Relaxed structures from a DFT study of the reaction PH2* → PH* + H* (decomposition of an adsorbed fragment; the group's H moves to a surface Si atom that is two bonds from its site, and its P atom bonds to a surface Si atom that is two bonds from its site) at the two atoms of one dimer (Si-PH2 and Si-H) on otherwise clean Si(001)-2×1, strained by +3.0% in its plane

They can include metastable forms and reference structures, such as a clean host or a free molecule. Learned potentials proposed many of the starting structures, and made any amorphous part.

A slab (H35PSi112), relaxed in r2SCAN+rVV10 with the first 64 atoms held:
148
Lattice="15.836 0 0 0 15.836 0 0 0 25" pbc="T T F"
H 1.98 0.826 6
H 5.939 0.826 6
H 9.898 0.826 6
H 13.857 0.826 6
H 1.98 3.134 6
H 5.939 3.134 6
H 9.898 3.134 6
H 13.857 3.134 6
H 1.98 4.785 6
H 5.939 4.785 6
H 9.898 4.785 6
H 13.857 4.785 6
H 1.98 7.093 6
H 5.939 7.093 6
H 9.898 7.093 6
H 13.857 7.093 6
H 1.98 8.743 6
H 5.939 8.743 6
H 9.898 8.743 6
H 13.857 8.743 6
H 1.98 11.052 6
H 5.939 11.052 6
H 9.898 11.052 6
H 13.857 11.052 6
H 1.98 12.703 6
H 5.939 12.703 6
H 9.898 12.703 6
H 13.857 12.703 6
H 1.98 15.011 6
H 5.939 15.011 6
H 9.898 15.011 6
H 13.857 15.011 6
Si 1.98 1.98 6.942
Si 5.939 1.98 6.942
Si 9.898 1.98 6.942
Si 13.857 1.98 6.942
Si 1.98 5.939 6.942
Si 5.939 5.939 6.942
Si 9.898 5.939 6.942
Si 13.857 5.939 6.942
Si 1.98 9.898 6.942
Si 5.939 9.898 6.942
Si 9.898 9.898 6.942
Si 13.857 9.898 6.942
Si 1.98 13.857 6.942
Si 5.939 13.857 6.942
Si 9.898 13.857 6.942
Si 13.857 13.857 6.942
Si 0 1.98 8.273
Si 3.959 1.98 8.273
Si 7.918 1.98 8.273
Si 11.877 1.98 8.273
Si 0 5.939 8.273
Si 3.959 5.939 8.273
Si 7.918 5.939 8.273
Si 11.877 5.939 8.273
Si 0 9.898 8.273
Si 3.959 9.898 8.273
Si 7.918 9.898 8.273
Si 11.877 9.898 8.273
Si 0 13.857 8.273
Si 3.959 13.857 8.273
Si 7.918 13.857 8.273
Si 11.877 13.857 8.273
Si 3.972 0 9.604
Si 7.858 0 9.598
Si 11.89 0 9.602
Si 15.776 0 9.595
Si 4.017 3.957 9.594
Si 7.905 3.959 9.604
Si 11.932 3.961 9.604
Si 15.821 3.959 9.603
Si 3.97 7.918 9.601
Si 7.862 7.918 9.595
Si 11.901 7.918 9.596
Si 15.778 7.918 9.595
Si 4.016 11.879 9.594
Si 7.905 11.877 9.604
Si 11.931 11.875 9.604
Si 15.82 11.877 9.603
Si 1.944 0 10.822
Si 9.864 0 10.822
Si 2.013 3.957 10.821
Si 9.925 3.967 10.838
Si 1.946 7.918 10.823
Si 9.875 7.918 10.809
Si 2.013 11.878 10.821
Si 9.925 11.868 10.838
Si 5.911 0 11.037
Si 13.832 0 11.033
Si 5.962 3.954 11.028
Si 13.883 3.962 11.039
Si 5.912 7.918 11.028
Si 13.838 7.917 11.033
Si 5.961 11.883 11.028
Si 13.882 11.874 11.039
Si 1.98 1.979 12.106
Si 9.895 1.977 12.113
Si 1.981 5.937 12.106
Si 9.925 5.952 12.102
Si 1.98 9.899 12.105
Si 9.922 9.883 12.103
Si 1.98 13.856 12.106
Si 9.895 13.859 12.112
Si 5.938 1.98 12.426
Si 13.862 1.977 12.421
Si 5.929 5.934 12.407
Si 13.854 5.942 12.424
Si 5.927 9.902 12.407
Si 13.853 9.892 12.424
Si 5.937 13.857 12.424
Si 13.863 13.858 12.42
Si 0.132 1.878 13.628
Si 8.046 1.876 13.632
Si 3.83 2.079 13.627
Si 11.756 2.07 13.623
Si 3.83 5.835 13.625
Si 11.741 5.909 13.62
Si 0.129 6.035 13.621
Si 8.045 5.986 13.584
Si 0.128 9.799 13.621
Si 8.041 9.847 13.586
Si 11.74 9.921 13.619
Si 3.828 10.002 13.624
Si 3.829 13.757 13.627
Si 11.756 13.77 13.622
Si 0.132 13.957 13.627
Si 8.044 13.963 13.63
Si 2.95 0 14.337
Si 10.866 0.002 14.34
Si 8.951 3.942 14.327
Si 1.011 3.958 14.337
Si 2.958 7.918 14.332
Si 1.011 11.877 14.336
Si 8.944 11.894 14.32
Si 8.734 7.917 14.806
Si 11.152 7.915 14.773
Si 11.169 3.982 14.919
Si 11.16 11.853 14.907
Si 0.725 0 14.99
Si 8.641 0.001 14.989
Si 3.236 3.957 14.989
Si 0.735 7.917 14.97
Si 3.236 11.879 14.99
H 11.618 7.917 16.192
H 6.635 8.033 16.604
P 7.984 7.73 16.941
H 8.289 9.076 17.285

A slab (H35PSi112), relaxed in r2SCAN+rVV10 with the first 64 atoms held:
148
Lattice="15.836 0 0 0 15.836 0 0 0 25" pbc="T T F"
H 1.98 0.826 6
H 5.939 0.826 6
H 9.898 0.826 6
H 13.857 0.826 6
H 1.98 3.134 6
H 5.939 3.134 6
H 9.898 3.134 6
H 13.857 3.134 6
H 1.98 4.785 6
H 5.939 4.785 6
H 9.898 4.785 6
H 13.857 4.785 6
H 1.98 7.093 6
H 5.939 7.093 6
H 9.898 7.093 6
H 13.857 7.093 6
H 1.98 8.743 6
H 5.939 8.743 6
H 9.898 8.743 6
H 13.857 8.743 6
H 1.98 11.052 6
H 5.939 11.052 6
H 9.898 11.052 6
H 13.857 11.052 6
H 1.98 12.703 6
H 5.939 12.703 6
H 9.898 12.703 6
H 13.857 12.703 6
H 1.98 15.011 6
H 5.939 15.011 6
H 9.898 15.011 6
H 13.857 15.011 6
Si 1.98 1.98 6.942
Si 5.939 1.98 6.942
Si 9.898 1.98 6.942
Si 13.857 1.98 6.942
Si 1.98 5.939 6.942
Si 5.939 5.939 6.942
Si 9.898 5.939 6.942
Si 13.857 5.939 6.942
Si 1.98 9.898 6.942
Si 5.939 9.898 6.942
Si 9.898 9.898 6.942
Si 13.857 9.898 6.942
Si 1.98 13.857 6.942
Si 5.939 13.857 6.942
Si 9.898 13.857 6.942
Si 13.857 13.857 6.942
Si 0 1.98 8.273
Si 3.959 1.98 8.273
Si 7.918 1.98 8.273
Si 11.877 1.98 8.273
Si 0 5.939 8.273
Si 3.959 5.939 8.273
Si 7.918 5.939 8.273
Si 11.877 5.939 8.273
Si 0 9.898 8.273
Si 3.959 9.898 8.273
Si 7.918 9.898 8.273
Si 11.877 9.898 8.273
Si 0 13.857 8.273
Si 3.959 13.857 8.273
Si 7.918 13.857 8.273
Si 11.877 13.857 8.273
Si 3.986 0.009 9.614
Si 7.893 0.01 9.615
Si 11.883 0.01 9.629
Si 15.785 -0.001 9.605
Si 11.935 3.941 9.575
Si 3.991 3.954 9.584
Si 7.88 3.958 9.582
Si 15.82 3.953 9.597
Si 3.99 7.923 9.584
Si 7.881 7.919 9.582
Si 11.935 7.936 9.574
Si 15.82 7.924 9.597
Si 3.986 11.868 9.614
Si 7.893 11.867 9.616
Si 11.882 11.867 9.629
Si 15.785 11.878 9.605
Si 1.96 0.003 10.839
Si 9.915 3.931 10.763
Si 1.997 3.957 10.833
Si 1.997 7.919 10.833
Si 9.915 7.946 10.763
Si 1.96 11.874 10.839
Si 9.874 0.045 10.907
Si 9.873 11.832 10.908
Si 5.947 0.026 11.042
Si 13.875 3.944 11.008
Si 5.929 3.952 10.996
Si 5.929 7.925 10.996
Si 13.875 7.932 11.007
Si 5.946 11.851 11.043
Si 13.839 11.879 11.048
Si 13.839 15.834 11.048
Si 10.017 5.938 11.896
Si 1.976 1.982 12.127
Si 2.043 5.938 12.106
Si 1.977 9.895 12.127
Si 1.933 13.856 12.116
Si 9.869 2.053 12.189
Si 9.869 9.824 12.19
Si 9.894 13.856 12.156
Si 5.907 5.939 12.331
Si 13.876 5.938 12.343
Si 5.948 2.019 12.443
Si 13.84 1.989 12.425
Si 5.948 9.858 12.443
Si 13.84 9.887 12.424
Si 5.941 13.857 12.382
Si 13.854 13.857 12.449
Si 8.123 5.939 13.202
Si 11.775 5.938 13.491
Si 0.104 1.89 13.632
Si 11.736 2.024 13.65
Si 3.844 2.097 13.63
Si 0.119 5.938 13.562
Si 3.846 5.937 13.637
Si 3.845 9.78 13.63
Si 11.738 9.85 13.649
Si 0.104 9.987 13.631
Si 0.131 13.857 13.646
Si 3.849 13.857 13.577
Si 8.008 13.858 13.626
Si 11.742 13.859 13.654
Si 8.004 2.18 13.764
Si 8.006 9.699 13.763
Si 2.906 0.05 14.299
Si 1.077 3.924 14.3
Si 1.074 7.952 14.3
Si 2.906 11.827 14.295
Si 8.903 0.083 14.361
Si 8.899 11.797 14.364
Si 11.124 0.028 14.771
Si 11.128 4.049 14.755
Si 8.729 4.31 14.757
Si 8.729 7.568 14.757
Si 11.128 7.826 14.756
Si 11.119 11.85 14.758
Si 3.29 3.999 14.933
Si 3.288 7.877 14.929
Si 0.696 11.9 14.9
Si 0.694 15.813 14.905
H 6.825 5.939 16.103
H 11.628 4.143 16.16
H 11.628 7.734 16.16
P 8.212 5.938 16.445

A slab (H35PSi112), relaxed in r2SCAN+rVV10 with the first 64 atoms held:
148
Lattice="15.836 0 0 0 15.836 0 0 0 25" pbc="T T F"
H 1.98 0.826 6
H 5.939 0.826 6
H 9.898 0.826 6
H 13.857 0.826 6
H 1.98 3.134 6
H 5.939 3.134 6
H 9.898 3.134 6
H 13.857 3.134 6
H 1.98 4.785 6
H 5.939 4.785 6
H 9.898 4.785 6
H 13.857 4.785 6
H 1.98 7.093 6
H 5.939 7.093 6
H 9.898 7.093 6
H 13.857 7.093 6
H 1.98 8.743 6
H 5.939 8.743 6
H 9.898 8.743 6
H 13.857 8.743 6
H 1.98 11.052 6
H 5.939 11.052 6
H 9.898 11.052 6
H 13.857 11.052 6
H 1.98 12.703 6
H 5.939 12.703 6
H 9.898 12.703 6
H 13.857 12.703 6
H 1.98 15.011 6
H 5.939 15.011 6
H 9.898 15.011 6
H 13.857 15.011 6
Si 1.98 1.98 6.942
Si 5.939 1.98 6.942
Si 9.898 1.98 6.942
Si 13.857 1.98 6.942
Si 1.98 5.939 6.942
Si 5.939 5.939 6.942
Si 9.898 5.939 6.942
Si 13.857 5.939 6.942
Si 1.98 9.898 6.942
Si 5.939 9.898 6.942
Si 9.898 9.898 6.942
Si 13.857 9.898 6.942
Si 1.98 13.857 6.942
Si 5.939 13.857 6.942
Si 9.898 13.857 6.942
Si 13.857 13.857 6.942
Si 0 1.98 8.273
Si 3.959 1.98 8.273
Si 7.918 1.98 8.273
Si 11.877 1.98 8.273
Si 0 5.939 8.273
Si 3.959 5.939 8.273
Si 7.918 5.939 8.273
Si 11.877 5.939 8.273
Si 0 9.898 8.273
Si 3.959 9.898 8.273
Si 7.918 9.898 8.273
Si 11.877 9.898 8.273
Si 0 13.857 8.273
Si 3.959 13.857 8.273
Si 7.918 13.857 8.273
Si 11.877 13.857 8.273
Si 3.987 0.008 9.615
Si 7.889 0.008 9.615
Si 11.879 0.01 9.628
Si 15.786 0 9.604
Si 11.939 3.942 9.572
Si 3.993 3.953 9.583
Si 7.886 3.956 9.585
Si 15.821 3.953 9.596
Si 3.992 7.924 9.584
Si 7.886 7.92 9.586
Si 11.938 7.936 9.572
Si 15.822 7.924 9.597
Si 3.986 11.87 9.615
Si 7.888 11.869 9.616
Si 11.878 11.867 9.629
Si 15.786 11.878 9.604
Si 1.96 0.003 10.839
Si 9.925 3.923 10.765
Si 1.998 3.956 10.832
Si 1.999 7.92 10.834
Si 9.925 7.954 10.766
Si 1.959 11.876 10.838
Si 9.868 0.034 10.907
Si 9.868 11.843 10.907
Si 5.944 0.021 11.046
Si 13.836 -0.001 11.044
Si 5.93 3.948 10.997
Si 13.876 3.946 11.006
Si 5.93 7.928 10.997
Si 13.876 7.93 11.006
Si 5.943 11.857 11.047
Si 13.836 11.878 11.044
Si 10.015 5.939 11.899
Si 1.974 1.981 12.126
Si 2.042 5.938 12.105
Si 1.975 9.897 12.126
Si 1.932 13.857 12.115
Si 9.857 2.044 12.19
Si 9.856 9.833 12.191
Si 9.872 13.857 12.165
Si 5.904 5.938 12.324
Si 13.874 5.938 12.347
Si 5.946 2.013 12.444
Si 13.842 1.99 12.421
Si 5.947 9.864 12.443
Si 13.841 9.887 12.42
Si 5.944 13.857 12.398
Si 13.86 13.857 12.44
Si 8.116 5.938 13.199
Si 11.77 5.938 13.497
Si 0.104 1.888 13.633
Si 3.842 2.091 13.629
Si 11.737 2.05 13.639
Si 0.119 5.937 13.562
Si 3.847 5.938 13.634
Si 3.843 9.785 13.628
Si 11.737 9.826 13.64
Si 0.103 9.987 13.63
Si 0.131 13.86 13.647
Si 3.845 13.859 13.581
Si 11.749 13.857 13.638
Si 8.01 2.138 13.749
Si 8.01 13.855 13.652
Si 8.008 9.737 13.751
Si 2.897 0.049 14.302
Si 1.074 3.923 14.302
Si 1.075 7.951 14.299
Si 2.903 11.83 14.302
Si 11.015 0.035 14.63
Si 8.725 0.055 14.634
Si 8.723 11.82 14.637
Si 11.012 11.842 14.627
Si 8.699 4.288 14.746
Si 8.699 7.588 14.746
Si 11.101 4.055 14.76
Si 11.101 7.822 14.76
Si 3.288 3.997 14.926
Si 3.288 7.879 14.922
Si 0.689 11.902 14.9
Si 0.686 15.813 14.915
H 6.8 5.937 16.087
H 11.605 4.134 16.163
H 11.605 7.743 16.163
P 8.189 5.938 16.426

A slab (H35PSi112), relaxed in r2SCAN+rVV10 with the first 64 atoms held:
148
Lattice="15.836 0 0 0 15.836 0 0 0 25" pbc="T T F"
H 1.98 0.826 6
H 5.939 0.826 6
H 9.898 0.826 6
H 13.857 0.826 6
H 1.98 3.134 6
H 5.939 3.134 6
H 9.898 3.134 6
H 13.857 3.134 6
H 1.98 4.785 6
H 5.939 4.785 6
H 9.898 4.785 6
H 13.857 4.785 6
H 1.98 7.093 6
H 5.939 7.093 6
H 9.898 7.093 6
H 13.857 7.093 6
H 1.98 8.743 6
H 5.939 8.743 6
H 9.898 8.743 6
H 13.857 8.743 6
H 1.98 11.052 6
H 5.939 11.052 6
H 9.898 11.052 6
H 13.857 11.052 6
H 1.98 12.703 6
H 5.939 12.703 6
H 9.898 12.703 6
H 13.857 12.703 6
H 1.98 15.011 6
H 5.939 15.011 6
H 9.898 15.011 6
H 13.857 15.011 6
Si 1.98 1.98 6.942
Si 5.939 1.98 6.942
Si 9.898 1.98 6.942
Si 13.857 1.98 6.942
Si 1.98 5.939 6.942
Si 5.939 5.939 6.942
Si 9.898 5.939 6.942
Si 13.857 5.939 6.942
Si 1.98 9.898 6.942
Si 5.939 9.898 6.942
Si 9.898 9.898 6.942
Si 13.857 9.898 6.942
Si 1.98 13.857 6.942
Si 5.939 13.857 6.942
Si 9.898 13.857 6.942
Si 13.857 13.857 6.942
Si 0 1.98 8.273
Si 3.959 1.98 8.273
Si 7.918 1.98 8.273
Si 11.877 1.98 8.273
Si 0 5.939 8.273
Si 3.959 5.939 8.273
Si 7.918 5.939 8.273
Si 11.877 5.939 8.273
Si 0 9.898 8.273
Si 3.959 9.898 8.273
Si 7.918 9.898 8.273
Si 11.877 9.898 8.273
Si 0 13.857 8.273
Si 3.959 13.857 8.273
Si 7.918 13.857 8.273
Si 11.877 13.857 8.273
Si 3.986 0.005 9.614
Si 7.898 0.008 9.631
Si 11.858 0.012 9.646
Si 15.779 0.001 9.593
Si 11.938 3.939 9.577
Si 15.822 3.95 9.595
Si 3.991 3.951 9.582
Si 7.894 3.956 9.583
Si 3.979 7.927 9.585
Si 7.873 7.924 9.583
Si 11.927 7.936 9.573
Si 15.826 7.921 9.586
Si 4 11.87 9.609
Si 7.894 11.87 9.61
Si 11.885 11.868 9.627
Si 15.805 11.88 9.605
Si 1.948 0.001 10.821
Si 1.997 3.934 10.836
Si 9.928 3.939 10.778
Si 1.985 7.919 10.845
Si 9.911 7.965 10.77
Si 1.987 11.898 10.84
Si 9.874 11.824 10.901
Si 5.943 0.011 11.045
Si 9.862 0.032 10.981
Si 13.837 0.001 11.027
Si 5.935 3.941 10.982
Si 13.879 3.929 11.005
Si 5.916 7.942 10.994
Si 13.881 7.925 10.978
Si 5.955 11.86 11.038
Si 13.852 11.889 11.029
Si 10.012 5.952 11.89
Si 1.977 1.963 12.115
Si 2.038 5.926 12.107
Si 2.012 9.907 12.12
Si 1.971 13.873 12.115
Si 9.861 2.095 12.241
Si 9.849 9.835 12.186
Si 9.88 13.807 12.182
Si 5.906 5.938 12.29
Si 13.9 5.934 12.315
Si 5.944 2.006 12.427
Si 13.874 1.974 12.422
Si 5.956 9.875 12.444
Si 13.844 9.886 12.367
Si 5.936 13.852 12.398
Si 13.863 13.865 12.418
Si 8.102 5.964 13.178
Si 11.81 5.966 13.458
Si 0.13 1.847 13.649
Si 3.843 2.063 13.612
Si 0.122 5.897 13.561
Si 3.872 5.893 13.612
Si 11.762 9.835 13.594
Si 0.094 9.921 13.58
Si 3.847 9.934 13.622
Si 3.844 13.786 13.604
Si 8.002 13.8 13.637
Si 11.769 13.889 13.632
Si 0.121 13.99 13.641
Si 11.788 1.946 13.663
Si 8.019 9.753 13.749
Si 7.979 2.142 13.762
Si 1.104 7.911 14.233
Si 2.949 0.006 14.32
Si 8.891 0.036 14.269
Si 1.093 3.881 14.278
Si 1.061 11.948 14.277
Si 11.017 4.006 14.393
Si 11.028 11.857 14.479
Si 8.676 4.303 14.711
Si 8.71 7.594 14.723
Si 11.111 7.833 14.731
Si 3.316 7.91 14.729
Si 8.679 11.806 14.792
Si 11.107 0.002 14.86
Si 3.302 3.967 14.935
Si 3.27 11.877 14.902
Si 0.722 15.834 15.043
H 11.615 7.763 16.134
H 6.875 5.927 16.159
H 8.307 11.873 16.233
P 8.28 5.941 16.422

A slab (H35PSi112), relaxed in r2SCAN+rVV10 with the first 64 atoms held:
148
Lattice="15.836 0 0 0 15.836 0 0 0 25" pbc="T T F"
H 1.98 0.826 6
H 5.939 0.826 6
H 9.898 0.826 6
H 13.857 0.826 6
H 1.98 3.134 6
H 5.939 3.134 6
H 9.898 3.134 6
H 13.857 3.134 6
H 1.98 4.785 6
H 5.939 4.785 6
H 9.898 4.785 6
H 13.857 4.785 6
H 1.98 7.093 6
H 5.939 7.093 6
H 9.898 7.093 6
H 13.857 7.093 6
H 1.98 8.743 6
H 5.939 8.743 6
H 9.898 8.743 6
H 13.857 8.743 6
H 1.98 11.052 6
H 5.939 11.052 6
H 9.898 11.052 6
H 13.857 11.052 6
H 1.98 12.703 6
H 5.939 12.703 6
H 9.898 12.703 6
H 13.857 12.703 6
H 1.98 15.011 6
H 5.939 15.011 6
H 9.898 15.011 6
H 13.857 15.011 6
Si 1.98 1.98 6.942
Si 5.939 1.98 6.942
Si 9.898 1.98 6.942
Si 13.857 1.98 6.942
Si 1.98 5.939 6.942
Si 5.939 5.939 6.942
Si 9.898 5.939 6.942
Si 13.857 5.939 6.942
Si 1.98 9.898 6.942
Si 5.939 9.898 6.942
Si 9.898 9.898 6.942
Si 13.857 9.898 6.942
Si 1.98 13.857 6.942
Si 5.939 13.857 6.942
Si 9.898 13.857 6.942
Si 13.857 13.857 6.942
Si 0 1.98 8.273
Si 3.959 1.98 8.273
Si 7.918 1.98 8.273
Si 11.877 1.98 8.273
Si 0 5.939 8.273
Si 3.959 5.939 8.273
Si 7.918 5.939 8.273
Si 11.877 5.939 8.273
Si 0 9.898 8.273
Si 3.959 9.898 8.273
Si 7.918 9.898 8.273
Si 11.877 9.898 8.273
Si 0 13.857 8.273
Si 3.959 13.857 8.273
Si 7.918 13.857 8.273
Si 11.877 13.857 8.273
Si 3.985 0.005 9.618
Si 7.885 0.006 9.621
Si 11.869 0.01 9.631
Si 15.776 0.002 9.597
Si 11.939 3.939 9.577
Si 3.992 3.95 9.586
Si 7.895 3.954 9.585
Si 15.822 3.951 9.597
Si 3.981 7.927 9.589
Si 7.878 7.924 9.591
Si 11.929 7.936 9.574
Si 15.82 7.921 9.593
Si 3.999 11.872 9.61
Si 7.887 11.871 9.606
Si 11.888 11.869 9.622
Si 15.806 11.88 9.605
Si 1.945 0.001 10.825
Si 1.997 3.934 10.84
Si 9.93 3.922 10.779
Si 1.983 7.919 10.847
Si 9.918 7.963 10.778
Si 1.986 11.9 10.844
Si 9.863 0.03 10.921
Si 9.872 11.84 10.882
Si 13.83 0.004 11.035
Si 5.938 3.939 10.989
Si 13.879 3.937 11.009
Si 5.919 7.941 11.002
Si 13.872 7.924 10.994
Si 5.954 11.865 11.042
Si 13.853 11.885 11.029
Si 5.941 0.012 11.054
Si 10.016 5.941 11.904
Si 1.974 1.963 12.119
Si 2.035 5.928 12.113
Si 2.009 9.907 12.121
Si 9.872 13.837 12.148
Si 1.969 13.875 12.119
Si 9.859 2.044 12.22
Si 9.854 9.851 12.185
Si 5.916 5.933 12.301
Si 13.877 5.933 12.34
Si 5.948 2.007 12.442
Si 13.865 1.982 12.43
Si 5.953 9.883 12.444
Si 13.829 9.892 12.385
Si 5.937 13.853 12.413
Si 13.856 13.862 12.422
Si 8.112 5.946 13.197
Si 11.782 5.945 13.496
Si 3.84 2.06 13.616
Si 0.115 5.898 13.562
Si 3.875 5.887 13.614
Si 0.091 9.926 13.581
Si 3.845 9.944 13.622
Si 11.74 9.858 13.623
Si 3.84 13.786 13.612
Si 8.021 13.811 13.638
Si 11.747 13.827 13.614
Si 0.116 13.991 13.646
Si 0.126 1.85 13.652
Si 11.768 2.032 13.659
Si 8.019 9.779 13.743
Si 8.001 2.139 13.767
Si 1.093 7.913 14.235
Si 2.944 0.005 14.325
Si 1.089 3.883 14.279
Si 1.062 11.952 14.277
Si 8.752 0.033 14.558
Si 11.023 0.012 14.611
Si 11.089 4.048 14.699
Si 8.701 4.298 14.747
Si 8.702 7.614 14.723
Si 11.106 7.845 14.737
Si 3.308 7.912 14.703
Si 11.07 11.842 14.725
Si 8.668 11.823 14.828
Si 3.297 3.965 14.936
Si 3.269 11.879 14.917
Si 0.715 0 15.048
H 6.822 5.962 16.092
H 11.602 7.778 16.144
H 8.217 11.879 16.248
P 8.214 5.971 16.417

A slab (H35PSi112), relaxed in r2SCAN+rVV10 with the first 64 atoms held:
148
Lattice="15.836 0 0 0 15.836 0 0 0 25" pbc="T T F"
H 1.98 0.826 6
H 5.939 0.826 6
H 9.898 0.826 6
H 13.857 0.826 6
H 1.98 3.134 6
H 5.939 3.134 6
H 9.898 3.134 6
H 13.857 3.134 6
H 1.98 4.785 6
H 5.939 4.785 6
H 9.898 4.785 6
H 13.857 4.785 6
H 1.98 7.093 6
H 5.939 7.093 6
H 9.898 7.093 6
H 13.857 7.093 6
H 1.98 8.743 6
H 5.939 8.743 6
H 9.898 8.743 6
H 13.857 8.743 6
H 1.98 11.052 6
H 5.939 11.052 6
H 9.898 11.052 6
H 13.857 11.052 6
H 1.98 12.703 6
H 5.939 12.703 6
H 9.898 12.703 6
H 13.857 12.703 6
H 1.98 15.011 6
H 5.939 15.011 6
H 9.898 15.011 6
H 13.857 15.011 6
Si 1.98 1.98 6.942
Si 5.939 1.98 6.942
Si 9.898 1.98 6.942
Si 13.857 1.98 6.942
Si 1.98 5.939 6.942
Si 5.939 5.939 6.942
Si 9.898 5.939 6.942
Si 13.857 5.939 6.942
Si 1.98 9.898 6.942
Si 5.939 9.898 6.942
Si 9.898 9.898 6.942
Si 13.857 9.898 6.942
Si 1.98 13.857 6.942
Si 5.939 13.857 6.942
Si 9.898 13.857 6.942
Si 13.857 13.857 6.942
Si 0 1.98 8.273
Si 3.959 1.98 8.273
Si 7.918 1.98 8.273
Si 11.877 1.98 8.273
Si 0 5.939 8.273
Si 3.959 5.939 8.273
Si 7.918 5.939 8.273
Si 11.877 5.939 8.273
Si 0 9.898 8.273
Si 3.959 9.898 8.273
Si 7.918 9.898 8.273
Si 11.877 9.898 8.273
Si 0 13.857 8.273
Si 3.959 13.857 8.273
Si 7.918 13.857 8.273
Si 11.877 13.857 8.273
Si 3.979 0.005 9.614
Si 7.868 0.008 9.619
Si 11.867 0.011 9.625
Si 15.772 0.001 9.598
Si 4.007 3.95 9.58
Si 11.954 3.944 9.577
Si 7.898 3.954 9.587
Si 15.829 3.956 9.598
Si 3.969 7.926 9.59
Si 7.869 7.921 9.589
Si 11.924 7.934 9.575
Si 15.79 7.922 9.588
Si 4.018 11.873 9.605
Si 7.901 11.871 9.616
Si 11.899 11.865 9.63
Si 15.808 11.875 9.61
Si 1.942 0 10.823
Si 9.941 3.926 10.768
Si 2.016 3.955 10.82
Si 1.952 7.919 10.821
Si 9.907 7.952 10.768
Si 2.005 11.878 10.823
Si 9.851 0.042 10.899
Si 9.888 11.837 10.901
Si 13.823 0.003 11.037
Si 5.942 3.935 10.996
Si 13.893 3.955 11.022
Si 5.906 7.936 11.005
Si 13.855 7.927 11.014
Si 5.923 0.015 11.064
Si 5.966 11.868 11.054
Si 13.862 11.869 11.053
Si 10.017 5.939 11.902
Si 1.974 1.979 12.108
Si 1.998 5.937 12.101
Si 1.973 9.897 12.106
Si 1.97 13.857 12.108
Si 9.866 13.859 12.148
Si 9.848 2.046 12.192
Si 9.867 9.833 12.194
Si 5.91 5.929 12.309
Si 13.859 1.986 12.422
Si 13.897 5.946 12.378
Si 13.844 9.879 12.439
Si 5.925 13.857 12.433
Si 13.85 13.861 12.428
Si 5.943 2.009 12.463
Si 5.936 9.877 12.451
Si 8.115 5.925 13.201
Si 11.775 5.946 13.498
Si 0.128 1.88 13.631
Si 3.82 2.086 13.628
Si 11.755 2.075 13.64
Si 3.854 5.836 13.616
Si 0.146 6.037 13.609
Si 0.126 9.789 13.626
Si 3.82 9.999 13.624
Si 3.816 13.759 13.629
Si 11.739 13.793 13.633
Si 0.123 13.959 13.63
Si 11.729 9.861 13.66
Si 8.017 13.937 13.654
Si 8.02 2.084 13.765
Si 8 9.717 13.759
Si 2.943 0.005 14.341
Si 1.014 3.959 14.332
Si 2.96 7.912 14.326
Si 0.999 11.875 14.336
Si 10.852 0.029 14.363
Si 8.861 11.836 14.385
Si 8.682 4.26 14.741
Si 8.714 7.569 14.746
Si 11.084 4.067 14.759
Si 11.113 7.833 14.76
Si 11.086 11.84 14.808
Si 8.638 0.054 14.872
Si 0.717 0.001 14.996
Si 3.239 3.966 14.989
Si 0.738 7.908 14.978
Si 3.222 11.877 14.985
H 6.801 5.93 16.087
H 11.594 4.125 16.161
H 11.604 7.74 16.167
P 8.19 5.922 16.421
